Relaxed structures: Si0.125Ge0.8125Sn0.0625/Si0.84375Ge0.15625 on Si0.5Ge0.5(001)

Each layer is strained to the substrate's lattice, and an alloy is one quasirandom cell.

Bulk Si0.125Ge0.8125Sn0.0625, strained in its (001) plane (Si0.125Ge0.8125Sn0.0625), relaxed in r2SCAN+rVV10:
{"group": "Pm", "cell": {"a": 7.836, "b": 7.836, "c": 11.553, "beta": 90.0}, "sites": [["Ge", "1a", 0.246, 0, 0.6848], ["Ge", "1a", 0.2522, 0, 0.1855], ["Ge", "1a", 0.5012, 0, 0.5664], ["Ge", "1a", 0.5046, 0, 0.0647], ["Ge", "1a", 0.9959, 0, 0.0645], ["Ge", "1b", 0.0099, 0.5, 0.0547], ["Ge", "1b", 0.2496, 0.5, 0.1866], ["Ge", "1b", 0.2607, 0.5, 0.6949], ["Ge", "1b", 0.4902, 0.5, 0.0546], ["Ge", "1b", 0.5039, 0.5, 0.5651], ["Ge", "2c", 0, 0.2468, 0.935], ["Ge", "2c", 0.0011, 0.2337, 0.4351], ["Ge", "2c", 0.2513, 0.2441, 0.8127], ["Ge", "2c", 0.2518, 0.2477, 0.3116], ["Ge", "2c", 0.4993, 0.2477, 0.4405], ["Ge", "2c", 0.4997, 0.2441, 0.9364], ["Ge", "2c", 0.7483, 0.2337, 0.3161], ["Ge", "2c", 0.7483, 0.247, 0.8099], ["Si", "1a", 0.7482, 0, 0.1871], ["Si", "1a", 0.753, 0, 0.6851], ["Si", "1a", 0.9983, 0, 0.5649], ["Si", "1b", 0.7392, 0.5, 0.6947], ["Sn", "1b", 0.7505, 0.5, 0.188], ["Sn", "1b", 0.9967, 0.5, 0.5638]]}

A superlattice of the two layers (48 Ge, 45 Si and 3 Sn atoms), relaxed in r2SCAN:
96
Lattice="7.8362 0 0 0 7.8362 0 0 0 33.5322" pbc="T T T"
Ge 3.824 7.831 0.647
Ge 0.099 0.025 0.664
Ge 3.946 3.92 0.692
Ge 7.813 3.892 0.782
Ge 1.961 0.002 2.196
Sn 5.88 0.001 2.176
Ge 1.997 3.915 2.152
Si 5.843 3.915 2.151
Ge 1.985 1.984 3.621
Ge 5.859 5.744 3.648
Ge 1.977 5.851 3.615
Ge 5.851 2.09 3.654
Ge 0.003 2.092 5.027
Ge 0.003 5.743 5.03
Ge 3.917 1.977 5.11
Ge 3.917 5.858 5.099
Sn 7.808 0 6.518
Si 7.82 3.917 6.533
Ge 3.951 7.833 6.542
Ge 3.931 3.92 6.555
Ge 1.927 3.918 7.918
Si 5.902 3.918 7.922
Ge 2.044 7.835 8.04
Si 5.791 7.835 8.037
Ge 1.972 2.009 9.401
Ge 5.861 1.987 9.363
Ge 1.972 5.827 9.402
Ge 5.861 5.849 9.363
Ge 3.92 2.02 10.837
Ge 7.832 1.982 10.804
Ge 3.92 5.816 10.837
Ge 7.832 5.854 10.803
Ge 0.066 -0.001 12.185
Ge 3.848 0 12.175
Ge 7.797 3.919 12.291
Ge 3.956 3.918 12.357
Ge 1.959 -0.001 13.681
Ge 1.938 3.919 13.719
Sn 5.873 7.835 13.735
Si 5.897 3.919 13.755
Ge 1.946 1.952 15.142
Ge 1.948 5.884 15.144
Ge 5.891 2.074 15.234
Ge 5.887 5.762 15.237
Ge 0.025 1.97 16.646
Ge 3.893 2.004 16.599
Ge 3.892 5.833 16.609
Ge 0.025 5.866 16.644
Ge 3.921 0.006 17.998
Si 0.053 3.92 18.031
Si 3.863 3.913 18.019
Si -0.001 7.835 18.02
Ge 5.872 3.915 19.346
Si 1.942 0.003 19.367
Si 5.896 0.003 19.371
Si 1.963 3.916 19.399
Si 5.88 1.939 20.724
Si 1.957 1.951 20.72
Si 1.981 5.886 20.705
Si 5.855 5.898 20.709
Si 0 1.955 22.057
Si 3.918 1.951 22.052
Ge 0 5.882 22.067
Si 3.918 5.886 22.062
Si 0 0.031 23.422
Si 3.918 0.007 23.402
Si 0 3.888 23.411
Si 3.919 3.912 23.39
Si 1.963 0.013 24.741
Si 5.874 0.013 24.743
Si 1.96 3.906 24.734
Si 5.877 3.906 24.736
Si 1.955 5.878 26.044
Si 5.882 5.877 26.046
Si 1.96 1.96 26.092
Si 5.877 1.96 26.095
Si 0.001 1.955 27.438
Si 3.918 1.976 27.418
Ge 0.001 5.883 27.436
Ge 3.918 5.859 27.415
Si 0.003 0.026 28.815
Ge 3.918 0.031 28.82
Si 0.015 3.893 28.781
Si 3.904 3.888 28.775
Si 1.962 3.906 30.106
Si 1.933 0.012 30.179
Si 5.905 0.012 30.175
Ge 5.874 3.905 30.155
Si 5.885 1.935 31.545
Si 1.953 1.991 31.491
Si 1.977 5.846 31.451
Si 5.862 5.9 31.504
Si 3.9 1.964 32.832
Ge 0.021 5.848 32.842
Si 3.899 5.869 32.817
Si 0.021 1.986 32.856
